Relaxed structures: amorphous Si54B31P15 oxide

A learned potential made each cell by melting and quenching, and DFT then relaxed it at 0 K.

A cell of the glass, with its volume free (B11O67P5Si19), relaxed in r2SCAN+rVV10:
102
Lattice="11.2787 0 0 0 11.2787 0 0 0 11.2787" pbc="T T T"
O 4.358 10.007 0.342
B 6.084 3.24 0.394
O 5.536 1.964 0.454
O 1.16 4.84 0.484
O 7.068 10.741 0.634
O 8.571 8.601 0.663
O 5.167 4.072 0.997
O 3.459 1.018 1.153
O 9.524 11.03 1.297
Si 4.301 2.626 1.438
Si 8.268 9.979 1.438
O 2.152 10.228 1.4
P 3.59 10.828 1.374
O 2.816 3.289 1.646
O 9.633 4.969 1.773
O 9.753 2.429 1.85
Si 1.686 4.378 1.929
Si 10.052 0.894 2.301
O 0.375 0.695 2.405
P 10.121 3.829 2.518
O 0.396 3.72 2.727
O 4.263 10.544 2.748
Si 1.165 10.61 2.677
O 2.14 5.667 2.794
O 0.17 9.358 2.923
O 4.81 2.373 3.024
O 7.978 9.751 3.006
O 9.32 0.648 3.72
O 2.206 10.875 3.907
B 3.563 10.874 3.944
O 9.533 3.695 3.966
O 5.4 4.497 4.244
Si 2.35 6.366 4.236
O 1.902 7.95 4.186
Si 8.184 10.86 4.175
O 6.788 0.356 4.326
P 4.519 3.189 4.321
Si 0.387 8.536 4.326
O 3.117 3.438 4.645
B 5.115 5.796 4.624
O 3.918 6.377 4.58
O 10.739 7.259 4.721
O 4.26 11.226 5.03
O 6.167 6.575 5.079
Si 5.642 0.719 5.374
O 5.308 2.329 5.378
O 1.452 5.725 5.415
O 0.091 9.717 5.417
O 8.695 10.2 5.546
Si 9.772 3.561 5.568
O 10.713 2.271 5.816
Si 11.267 6.244 5.914
O 10.427 4.904 6.162
O 8.355 3.257 6.308
O 8.374 6.632 6.315
P 6.941 6.426 6.422
Si 10.095 10.166 6.352
O 6.181 0.39 6.845
O 6.457 5 6.926
B 10.826 1.579 6.997
O 10.433 0.283 7.072
O 3.211 9.215 7.101
O 0.225 7.134 7.266
O 6.215 7.414 7.406
O 10.006 8.977 7.44
Si 7.434 3.818 7.522
B 11.231 8.407 7.668
O 2.075 0.13 7.895
O 11.233 2.245 8.116
P 2.335 9.856 8.07
B 2.868 1.237 8.221
Si 5.808 1.178 8.212
O 6.505 2.651 8.154
O 0.919 9.247 8.227
O 4.208 1.16 8.296
O 2.298 2.428 8.509
B 1.024 2.922 8.611
O 8.341 4.572 8.602
Si 6.153 7.539 9.03
O 0.865 4.114 9.24
O 5.379 8.919 9.428
O 6.32 0.332 9.461
B 9.246 4.603 9.633
O 5.247 6.306 9.59
O 2.861 9.843 9.564
O 7.625 7.598 9.655
O 8.474 10.137 9.824
O 9.86 5.758 9.926
O 3.108 5.361 10.011
O 0.783 6.641 9.962
B 10.707 6.799 9.973
O 10.221 8.083 9.993
B 3.989 6.381 10.14
Si 1.502 5.214 10.243
O 9.466 3.458 10.341
Si 8.72 8.599 10.31
Si 4.049 9.047 10.317
Si 7.539 0.053 10.46
O 8.376 1.413 10.629
B 8.361 2.765 10.746
O 3.591 7.566 10.766
O 7.308 3.538 11.179

A cell of the glass, with its volume free (B11O67P5Si19), relaxed in r2SCAN+rVV10:
102
Lattice="11.2944 0 0 0 11.2944 0 0 0 11.2944" pbc="T T T"
O 7.15 9.57 0.011
O 4.593 9.203 0.141
Si 6.001 8.454 0.152
O 7.841 1.241 0.596
Si 6.348 1.956 0.715
P 9.852 10.634 0.84
O 6.725 3.541 0.865
O 10.128 0.859 0.966
B 9.047 1.768 0.957
O 2.284 9.239 1.021
O 11.148 9.851 0.956
B 0.398 3.604 1.317
O 2.577 5.635 1.285
O 9.237 3.042 1.394
Si 7.917 6.812 1.434
O 6.441 7.54 1.455
O 0.175 4.861 1.845
O 0.628 7.418 1.86
Si 0.961 8.991 1.863
Si 7.89 3.819 1.987
O 5.643 1.483 2.081
O 0.812 2.589 2.104
O 8.932 7.903 2.081
O 8.988 10.282 2.072
O 8.039 5.395 2.199
Si 1.284 5.972 2.207
B 8.892 9.057 2.765
O 7.486 2.925 3.292
O 0.911 9.486 3.387
O 0.925 0.528 3.53
Si 6.083 2.096 3.505
Si 0.683 2.118 3.628
O 1.854 5.99 3.75
O 5.051 3.198 4.094
O 8.869 9.22 4.11
O 10.498 2.428 4.206
B 0.795 10.635 4.152
O 1.736 2.932 4.534
O 6.127 0.857 4.557
O 3.601 0.439 4.745
O 8.616 6.755 4.756
O 11.019 5.625 5.063
P 1.144 5.888 5.166
P 8.9 8.082 5.252
B 9.975 2.236 5.449
P 4.83 0.679 5.505
B 4.962 3.303 5.463
O 0.452 10.547 5.467
O 9.109 1.242 5.656
B 1.904 3.409 5.786
O 1.511 7.237 5.913
O 5.038 4.532 6.006
O 1.952 4.79 5.982
O 10.265 8.395 5.957
O 4.845 2.146 6.214
O 3.786 6.859 6.172
O 7.858 8.668 6.246
B 2.732 7.65 6.447
O 10.425 3.058 6.497
O 5.177 10.923 6.535
B 8.696 0.334 6.61
Si 10.849 9.805 6.597
O 2.139 2.598 6.843
Si 4.87 5.885 6.836
O 6.226 6.739 6.892
O 7.425 0.349 6.974
O 9.59 10.68 7.043
O 2.854 8.792 7.178
Si 7 8.021 7.473
O 2.385 0.114 7.875
O 0.489 9.55 7.893
Si 6.312 10.915 7.927
O 0.115 1.4 8.02
Si 1.761 1.581 8.024
P 10.414 2.635 8.018
O 6.121 9.248 8.005
Si 2.075 9.831 8.151
O 4.435 5.467 8.337
O 9.125 2.349 8.625
O 8.006 7.373 8.611
O 5.305 0.686 8.675
O 11.259 3.783 8.696
O 5.206 3.044 9.022
O 7.461 10.858 9.278
O 2.042 2.366 9.434
B 5.324 1.757 9.47
Si 5.23 4.592 9.452
O 6.79 5.071 9.51
O 2.506 9.601 9.695
Si 7.348 6.549 9.848
Si 1.096 3.626 9.891
O 1.923 4.993 10.037
O 6.009 7.409 10.216
B 7.844 10.294 10.379
O 3.025 7.258 10.62
O 5.398 1.551 10.828
O 4.422 4.925 10.833
O 9.254 10.356 10.772
Si 3.011 5.7 11.016
Si 3.093 8.826 10.977
O 8.313 6.556 11.161
O 0.328 3.356 11.267

A cell of the glass, with its volume free (B11O67P5Si19), relaxed in r2SCAN+rVV10:
102
Lattice="11.1509 0 0 0 11.1509 0 0 0 11.1509" pbc="T T T"
B 10.249 8.765 0.042
O 10.741 3.286 0.075
O 2.359 7.695 0.194
O 0.289 0.743 0.387
O 3.047 0.757 0.395
Si 1.674 11.05 0.408
O 10.524 7.499 0.522
O 9.368 9.594 0.689
Si 9.621 6.202 0.889
O 7.75 3.265 0.956
Si 5.888 8.921 1.112
O 4.314 9.194 1.19
B 10.42 3.649 1.371
Si 2.793 8.657 1.421
O 6.861 10.182 1.398
O 1.752 9.888 1.521
O 10.397 5.008 1.652
O 8.408 6.704 1.844
Si 8.416 10.091 1.9
O 6.26 7.788 2.237
O 3.893 2.604 2.348
O 10.182 2.687 2.295
O 8.885 0.336 2.481
O 3.953 5.877 2.507
O 1.537 3.496 2.585
O 5.615 4.155 2.64
B 5.225 2.837 2.788
O 2.64 7.828 2.794
P 7.642 7.479 2.937
O 8.373 8.874 3.048
P 2.579 2.386 3.14
B 2.864 6.527 3.062
O 2.084 1.025 3.226
B 4.86 5.132 3.181
Si 9.394 1.679 3.268
O 5.902 1.882 3.399
O 1.964 5.854 3.839
O 8.188 2.489 3.929
Si 1.524 4.326 4.037
O 7.452 6.739 4.169
O 10.45 1.14 4.363
B 6.919 2.105 4.414
O 2.722 3.24 4.524
O 4.913 5.349 4.563
O 0.253 4.292 4.993
O 6.975 1.033 5.342
O 6.364 3.345 5.271
B 11.039 0.535 5.411
O 0.108 10.327 5.458
P 5.603 4.535 5.687
O 9.194 5.447 5.825
Si 10.591 4.792 6.318
O 1.261 8.127 6.367
O 0.215 1.271 6.532
O 6.478 5.485 6.477
O 2.879 5.959 6.596
O 7.758 7.664 6.608
O 4.464 4.151 6.668
Si 7.984 6.092 6.677
Si 0.242 9.342 6.732
Si 7.484 0.719 6.806
O 7.736 10.278 6.842
B 3.292 4.759 7.088
O 0.307 5.863 7.154
Si 1.609 6.808 7.227
O 9.937 8.796 7.181
O 8.861 1.412 7.311
O 10.332 3.565 7.313
Si 8.355 8.918 7.386
Si 10.35 1.979 7.561
O 6.351 1.148 7.904
O 2.583 4.106 8.049
O 0.8 10.042 8.065
O 8.332 5.66 8.201
O 5.454 8.437 8.38
O 1.98 7.227 8.755
O 7.899 8.829 8.99
O 10.878 1.691 9.073
Si 5.803 0.837 9.367
P 6.37 8.95 9.385
B 0.729 9.815 9.398
O 4.25 1.189 9.509
O 8.034 3.452 9.598
Si 2.876 3.981 9.644
Si 7.914 5.104 9.635
O 6.145 10.455 9.764
O 4.493 4.173 9.862
B 5.073 5.421 9.965
O 6.417 5.552 10.002
O 4.273 6.531 10.009
O 10.83 9.191 10.028
Si 2.656 6.699 10.134
O 1.769 10.324 10.109
O 2.441 2.55 10.203
B 3.283 1.485 10.418
O 2.097 5.185 10.408
O 6.524 1.719 10.536
Si 10.572 1.782 10.65
O 8.959 5.692 10.68
O 8.949 1.435 10.769
O 6.328 8.299 10.811
P 7.81 2.518 10.856

A cell of the glass, with its volume free (B11O67P5Si19), relaxed in r2SCAN+rVV10:
102
Lattice="11.3247 0 0 0 11.3247 0 0 0 11.3247" pbc="T T T"
O 10.414 3.698 0.112
O 1.598 8.286 0.074
Si 3.18 7.941 0.272
P 10.186 0.075 0.586
O 1.063 5.314 0.584
O 3.384 6.39 0.636
O 11.282 10.229 0.561
O 5.911 0.067 0.658
O 11.114 1.324 0.907
O 2.689 1.69 0.928
B 2.74 0.338 0.991
Si 3.918 2.706 1.232
Si 10.365 2.724 1.418
O 3.908 8.798 1.422
Si 2.414 5.412 1.464
O 3.212 4.046 1.801
O 8.9 2.284 1.863
O 9.336 11.197 1.853
Si 5.878 0.573 2.196
O 4.948 1.931 2.224
O 2.676 10.98 2.169
B 8.677 1.066 2.628
O 11.217 3.42 2.603
Si 3.781 9.859 2.623
O 7.301 0.776 2.822
O 2.013 6.098 2.875
O 5.114 10.687 2.998
O 9.348 1.163 3.941
O 3.349 9.017 3.932
B 2.311 5.426 4.035
Si 0.33 3.455 4.161
O 1.721 4.254 4.334
O 0.714 1.908 4.56
O 3.302 5.94 4.83
O 1.7 10.646 5.026
O 10.618 4.212 5.124
Si 2.611 9.349 5.303
Si 8.912 0.906 5.432
O 9.306 6.202 5.383
O 6.968 6.579 5.431
Si 1.468 0.848 5.501
O 3.989 3.792 5.528
B 4.062 5.141 5.614
B 8.269 6.976 5.591
O 7.329 1.092 5.704
O 10.825 8.616 5.703
O 9.292 10.597 5.748
B 0.504 7.591 5.842
O 2.959 1.366 5.855
B 10.406 5.409 5.864
O 1.763 8.108 5.861
O 6.855 4.067 6.013
O 0.279 6.29 5.953
O 8.364 8.347 6.015
P 9.575 9.239 6.31
P 6.499 5.42 6.428
O 4.954 5.748 6.473
O 3.771 9.58 6.475
O 9.727 1.708 6.584
Si 3.684 2.626 6.569
O 0.532 0.676 6.817
Si 6.411 1.199 7.01
O 5.068 2.05 7.14
O 5.751 10.957 7.052
B 10.941 1.654 7.181
O 10.07 4.955 7.326
P 4.682 10.046 7.602
O 2.665 3.199 7.703
O 7.061 5.961 7.753
O 9.818 9.425 7.85
O 0.042 2.563 8.111
O 7.363 1.497 8.258
O 9.718 7.167 8.265
O 5.395 8.863 8.252
P 9.837 5.649 8.633
O 3.806 10.758 8.647
Si 1.546 2.665 8.743
B 10.078 8.392 8.759
O 5.915 4.146 9.022
O 2.065 1.24 9.264
O 8.626 5.245 9.434
Si 6.906 5.449 9.427
O 1.305 10.048 9.454
B 7.102 1.195 9.571
O 11.036 5.528 9.601
Si 2.516 11.102 9.62
O 6.34 6.941 9.836
Si 5.491 8.261 9.824
O 6.749 11.213 9.778
O 1.421 3.639 10.007
O 10.648 8.521 9.955
O 3.914 8.147 10.168
O 7.011 2.155 10.517
Si 6.095 3.497 10.532
O 9.506 0.145 10.608
Si 0.549 9.291 10.697
Si 0.3 4.508 10.768
O 6.127 9.293 10.875
B 6.289 10.649 10.93
O 6.859 4.814 11.06
O 4.673 3.093 11.186
O 2.98 10.948 11.151

A cell of the glass, with its volume free (B11O67P5Si19), relaxed in r2SCAN+rVV10:
102
Lattice="10.9168 0 0 0 10.9168 0 0 0 10.9168" pbc="T T T"
O 6.424 1.929 0.123
O 7.899 10.601 0.201
O 4.489 3.705 0.338
Si 4.897 8.998 0.269
O 0.79 9.507 0.361
O 2.928 1.104 0.471
B 8.86 9.7 0.477
O 3.314 8.758 0.611
O 9.04 1.958 0.694
Si 7.612 1.163 0.86
O 7.159 4.094 0.939
Si 1.682 2.023 0.987
O 10.458 6.304 1.054
B 3.808 3.282 1.411
O 2.432 3.389 1.4
O 5.977 8.866 1.456
B 0.119 9.521 1.535
O 9.719 9.852 1.559
O 7.099 6.528 1.819
O 0.861 1.44 2.286
Si 7.297 4.981 2.268
O 7.257 0.953 2.432
O 4.461 2.775 2.518
O 10.749 3.803 2.527
Si 6.278 7.691 2.54
O 0.828 9.246 2.712
O 4.789 7.173 2.91
O 8.72 4.878 2.991
B 10.091 4.933 3.009
Si 10.834 2.369 3.254
O 6.167 4.584 3.384
O 9.405 1.738 3.595
Si 4.79 3.797 3.724
O 3.535 4.815 3.708
O 10.821 5.83 3.725
Si 7.942 1.144 3.876
O 7.001 8.1 3.933
P 0.503 9.313 4.221
O 2.612 6.886 4.302
Si 4.101 7.519 4.317
B 2.667 5.537 4.422
O 10.127 10.107 4.353
O 9.112 7.257 4.524
O 4.122 9.105 4.566
O 0.586 2.575 4.718
B 10.4 6.756 4.704
O 7.096 2.128 4.846
O 0.407 7.949 4.841
O 7.97 10.7 4.766
B 7.838 7.448 4.854
O 1.602 10.171 4.869
O 4.765 3.047 5.154
B 9.08 10.141 5.308
O 5.171 0.389 5.355
O 1.96 4.891 5.424
O 4.829 6.796 5.575
Si 5.738 1.866 5.694
Si 4.585 9.918 5.896
O 10.656 6.005 6.093
O 7.354 7.063 6.076
Si 0.485 2.318 6.289
P 0.945 5.218 6.524
O 9.189 9.673 6.534
Si 1.771 10.611 6.502
O 1.702 1.319 6.675
Si 5.892 7.391 6.666
O 10.029 1.636 6.785
O 5.592 8.987 6.779
O 3.278 10.163 6.825
O 0.597 3.806 7.065
O 0.61 9.851 7.237
O 5.872 1.943 7.28
O 1.722 5.975 7.624
B 10.134 9.762 7.642
O 5.439 6.511 7.976
B 9.749 1.253 8.11
O 10.058 8.519 8.433
B 5.389 2.273 8.511
O 9.763 10.893 8.503
O 7.62 7.749 8.731
O 4.3 1.573 9.04
O 9.523 2.279 8.993
O 5.976 3.328 9.121
Si 2.039 6.345 9.189
P 8.964 7.879 9.275
O 3.59 5.958 9.492
P 5.103 6.42 9.47
O 9.632 6.43 9.55
O 1.828 7.892 9.477
O 2.622 10.371 9.526
O 0.984 5.457 10.045
O 5.159 7.856 10.022
Si 3.747 0.506 10.102
O 5.935 5.483 10.247
Si 9.973 2.632 10.494
Si 2.125 9.14 10.464
O 9.835 4.26 10.598
O 4.993 10.484 10.579
O 0.607 2.224 10.709
P 10.45 5.666 10.66
O 9.014 8.526 10.695
Si 6.04 3.579 10.755
